Relaxed structures from a DFT study of one Cr atom on free-standing monolayer 1H-WSe2 with two Se vacancies, one in each face and as close as they can be

They can include metastable forms and reference structures, such as a clean host or a free molecule. Learned potentials proposed many of the starting structures, and made any amorphous part.

A slab (CrSe52W27, net moment 2 μB), relaxed in r2SCAN+rVV10:
80
Lattice="14.8463 8.5715 0 -14.8463 8.5715 0 0 0 17" pbc="T T F"
Se -1.609 2.707 6.609
Se 1.587 2.782 6.571
Se 4.916 2.842 6.581
Se -6.626 5.697 6.598
Se -3.307 5.655 6.6
Se -0.029 5.673 6.594
Se 3.263 5.685 6.59
Se 6.571 5.708 6.592
Se 9.882 5.708 6.591
Se -4.972 8.548 6.598
Se -11.656 8.562 6.575
Se -8.299 8.56 6.591
Se -1.676 8.553 6.598
Se 1.619 8.562 6.597
Se 4.917 8.57 6.599
Se 8.249 8.564 6.595
Se 11.629 8.556 6.598
Se -6.622 11.413 6.592
Se -3.311 11.433 6.594
Se -0.029 11.44 6.597
Se 6.568 11.421 6.599
Se 9.893 11.401 6.599
Se 3.242 11.456 6.6
Se 4.892 14.288 6.596
Se -1.632 14.358 6.593
Se 1.537 14.396 6.607
W 1.471 0.868 8.215
W 3.261 3.765 8.245
W -9.963 9.519 8.246
W -3.289 3.737 8.26
W -0.011 3.747 8.252
W 6.568 3.796 8.252
W -4.963 6.633 8.26
W -1.67 6.634 8.259
W 1.617 6.642 8.255
W -8.291 6.656 8.256
W 4.913 6.652 8.255
W 8.23 6.657 8.256
W 11.541 6.663 8.26
W 13.369 9.309 8.27
W -6.635 9.505 8.255
W -3.323 9.518 8.258
W -0.03 9.52 8.26
W 3.262 9.533 8.259
W 6.582 9.512 8.259
W 9.916 9.502 8.26
W -4.97 12.374 8.256
W -1.665 12.406 8.258
W 1.588 12.427 8.259
W 4.907 12.385 8.26
W 8.229 12.361 8.261
W 3.23 15.265 8.252
W -0.115 15.48 8.264
Se -1.602 2.7 9.911
Se 1.591 2.746 9.907
Se 4.914 2.841 9.912
Se -6.629 5.699 9.92
Se -3.308 5.658 9.921
Se -0.024 5.67 9.917
Se 3.263 5.677 9.914
Se 6.57 5.704 9.916
Se 9.877 5.705 9.922
Se 11.624 8.548 9.926
Se -11.687 8.585 9.905
Se -8.306 8.564 9.914
Se -4.975 8.55 9.916
Se -1.676 8.553 9.92
Se 1.62 8.558 9.919
Se 4.917 8.566 9.917
Se 8.246 8.561 9.921
Se -6.626 11.414 9.916
Se -3.314 11.433 9.92
Se -0.031 11.438 9.921
Se 6.567 11.42 9.921
Se 9.891 11.401 9.922
Se 3.243 11.454 9.92
Se 4.892 14.293 9.917
Se -1.638 14.357 9.927
Se 1.529 14.407 9.91
Cr -14.702 8.623 10.429

A slab (CrSe52W27, net moment 2 μB), relaxed in r2SCAN+rVV10:
80
Lattice="14.8463 8.5715 0 -14.8463 8.5715 0 0 0 17" pbc="T T F"
Se -1.603 2.749 6.588
Se 1.597 2.74 6.593
Se -6.596 5.713 6.592
Se -3.284 5.678 6.595
Se -0.001 5.673 6.596
Se 3.28 5.674 6.596
Se 6.593 5.711 6.592
Se -11.616 8.566 6.575
Se -8.262 8.571 6.589
Se -4.937 8.571 6.597
Se -1.645 8.569 6.599
Se 1.643 8.567 6.599
Se 4.935 8.568 6.597
Se 8.259 8.571 6.589
Se 11.609 8.567 6.571
Se -9.91 11.418 6.588
Se -6.592 11.428 6.593
Se 6.59 11.427 6.592
Se 9.905 11.42 6.585
Se -3.271 11.462 6.598
Se -0.001 11.46 6.601
Se 3.271 11.46 6.597
Se -4.934 14.292 6.59
Se 4.934 14.292 6.589
Se -1.575 14.411 6.609
Se 1.577 14.406 6.607
W -3.281 3.757 8.25
W -13.331 9.347 8.236
W 13.323 9.363 8.228
W -9.926 9.519 8.249
W 9.923 9.522 8.247
W -0.003 3.743 8.251
W 3.276 3.754 8.252
W -1.643 6.645 8.257
W 1.641 6.644 8.258
W -11.565 6.693 8.255
W -8.256 6.666 8.253
W -4.936 6.652 8.256
W 4.933 6.65 8.256
W 8.254 6.666 8.253
W 11.565 6.697 8.253
W -6.602 9.519 8.255
W -3.288 9.54 8.259
W -0.001 9.535 8.261
W 3.287 9.538 8.259
W 6.599 9.518 8.255
W -8.252 12.374 8.254
W -4.939 12.391 8.257
W -1.625 12.442 8.26
W 1.625 12.439 8.26
W 4.937 12.39 8.256
W 8.25 12.375 8.253
W 0.011 15.546 8.276
Se -1.604 2.716 9.903
Se 1.597 2.712 9.904
Se -9.91 5.722 9.919
Se -6.598 5.711 9.915
Se -3.285 5.673 9.915
Se -0.002 5.67 9.915
Se 3.282 5.671 9.916
Se 6.596 5.711 9.916
Se 9.91 5.724 9.918
Se -11.628 8.574 9.919
Se -8.266 8.572 9.916
Se -4.941 8.569 9.915
Se -1.647 8.566 9.92
Se 1.645 8.565 9.92
Se 4.939 8.567 9.915
Se 8.264 8.572 9.915
Se 11.627 8.578 9.916
Se -9.908 11.416 9.915
Se -6.594 11.427 9.917
Se 6.593 11.427 9.916
Se 9.904 11.418 9.914
Se -3.276 11.461 9.92
Se -0.001 11.458 9.921
Se 3.276 11.459 9.92
Se -1.583 14.417 9.914
Se 1.587 14.411 9.917
Cr -0.021 0.193 10.429

A slab (CrSe52W27, net moment 2 μB), relaxed in r2SCAN+rVV10:
80
Lattice="14.8463 8.5715 0 -14.8463 8.5715 0 0 0 17" pbc="T T F"
Se 1.689 3.075 6.691
Se -1.823 14.138 6.688
Se -4.878 2.815 6.849
Se 4.945 2.888 6.841
Se -9.909 5.721 6.799
Se -6.602 5.693 6.843
Se -3.271 5.654 6.836
Se 6.597 5.735 6.829
Se 9.858 5.692 6.84
Se 0 5.757 6.84
Se 3.332 5.812 6.824
Se -4.984 8.517 6.835
Se -11.687 8.632 6.847
Se -8.301 8.572 6.836
Se -1.669 8.56 6.829
Se 1.656 8.608 6.832
Se 4.977 8.628 6.835
Se 8.313 8.576 6.836
Se -3.369 11.349 6.824
Se -6.627 11.404 6.833
Se -0.03 11.415 6.841
Se 6.613 11.442 6.843
Se 3.27 11.475 6.836
Se 1.525 14.383 6.847
Se -1.508 2.709 6.87
Se 11.75 8.523 6.874
W -1.337 0.78 8.5
W 1.756 1.424 8.499
W -3.207 3.744 8.5
W -6.562 3.788 8.5
W 0.081 3.841 8.5
W 6.593 3.826 8.5
W 3.319 3.922 8.5
W -11.51 6.646 8.5
W -4.938 6.617 8.5
W -8.283 6.661 8.5
W -1.659 6.67 8.5
W 1.665 6.714 8.5
W 4.972 6.728 8.5
W 8.238 6.672 8.5
W -6.632 9.493 8.5
W -3.341 9.471 8.5
W -0.017 9.519 8.5
W 6.646 9.539 8.5
W 10 9.476 8.5
W -9.94 9.551 8.5
W 3.307 9.568 8.5
W -4.984 12.342 8.5
W -1.739 12.304 8.5
W 1.603 12.408 8.5
W 4.934 12.415 8.5
W -0.363 14.9 8.5
W -3.287 15.148 8.5
Cr 0.963 16.576 8.5
Se -1.508 2.709 10.129
Se 11.75 8.523 10.126
Se -4.878 2.815 10.15
Se 4.945 2.889 10.158
Se -9.909 5.721 10.2
Se -6.602 5.693 10.157
Se -3.271 5.654 10.164
Se 6.597 5.735 10.171
Se 9.858 5.692 10.16
Se 0 5.757 10.159
Se 3.332 5.811 10.175
Se -4.984 8.517 10.165
Se -11.687 8.632 10.152
Se -8.301 8.572 10.164
Se -1.668 8.56 10.17
Se 1.656 8.607 10.167
Se 4.977 8.628 10.165
Se 8.313 8.576 10.164
Se -3.369 11.349 10.176
Se -6.627 11.404 10.167
Se -0.03 11.415 10.158
Se 6.613 11.442 10.156
Se 3.27 11.475 10.163
Se 1.525 14.383 10.153
Se 1.689 3.075 10.308
Se -1.824 14.138 10.312

A slab (CrSe52W27, net moment 2 μB), relaxed in r2SCAN+rVV10:
80
Lattice="14.8463 8.5715 0 -14.8463 8.5715 0 0 0 17" pbc="T T F"
Se 1.578 2.73 6.607
Se -1.614 2.804 6.571
Se 4.92 2.841 6.599
Se -4.937 2.853 6.584
Se -9.912 5.724 6.588
Se -6.602 5.721 6.591
Se -3.294 5.704 6.587
Se 0.001 5.697 6.588
Se 3.284 5.673 6.596
Se 6.603 5.711 6.597
Se 9.932 5.735 6.595
Se -11.691 8.573 6.606
Se -8.291 8.579 6.596
Se -4.954 8.584 6.595
Se -1.651 8.576 6.59
Se 1.653 8.566 6.591
Se 4.955 8.561 6.596
Se 8.288 8.575 6.593
Se 11.667 8.585 6.589
Se -6.599 11.435 6.597
Se 0.002 11.442 6.585
Se 3.292 11.439 6.587
Se 6.601 11.426 6.59
Se -3.275 11.463 6.594
Se 1.621 14.345 6.572
Se -1.577 14.386 6.591
W -1.442 0.925 8.23
W -3.284 3.788 8.246
W 9.953 9.533 8.249
W -1.614 12.427 8.25
W 1.639 12.406 8.247
W 0.083 15.436 8.233
W -6.592 3.81 8.251
W -0.017 3.779 8.252
W 3.259 3.758 8.259
W 6.587 3.803 8.26
W 4.94 6.648 8.257
W -8.263 6.671 8.254
W -4.944 6.668 8.253
W -1.647 6.661 8.251
W 1.645 6.652 8.255
W 8.27 6.671 8.256
W 11.603 6.7 8.25
W -13.464 9.366 8.276
W -9.962 9.515 8.259
W -6.618 9.527 8.257
W -3.294 9.544 8.254
W 0.003 9.53 8.252
W 3.301 9.528 8.253
W 6.617 9.519 8.254
W -4.935 12.399 8.256
W 4.945 12.387 8.251
W 3.265 15.24 8.253
Se 1.57 2.736 9.914
Se -1.616 2.787 9.915
Se 4.922 2.842 9.92
Se -4.936 2.856 9.913
Se -6.6 5.719 9.915
Se -3.292 5.7 9.913
Se -0.003 5.699 9.917
Se 3.282 5.678 9.918
Se 6.604 5.714 9.918
Se 9.935 5.736 9.914
Se -11.69 8.563 9.915
Se -8.288 8.576 9.918
Se -4.952 8.581 9.913
Se -1.649 8.574 9.914
Se 1.652 8.568 9.915
Se 4.955 8.565 9.913
Se 8.29 8.579 9.914
Se 11.692 8.601 9.904
Se -6.596 11.435 9.918
Se 0.005 11.442 9.913
Se 3.29 11.442 9.914
Se 6.601 11.428 9.914
Se -3.272 11.463 9.914
Se 4.935 14.291 9.917
Se -1.551 14.4 9.904
Se 1.607 14.351 9.916
Cr 14.665 8.474 10.429
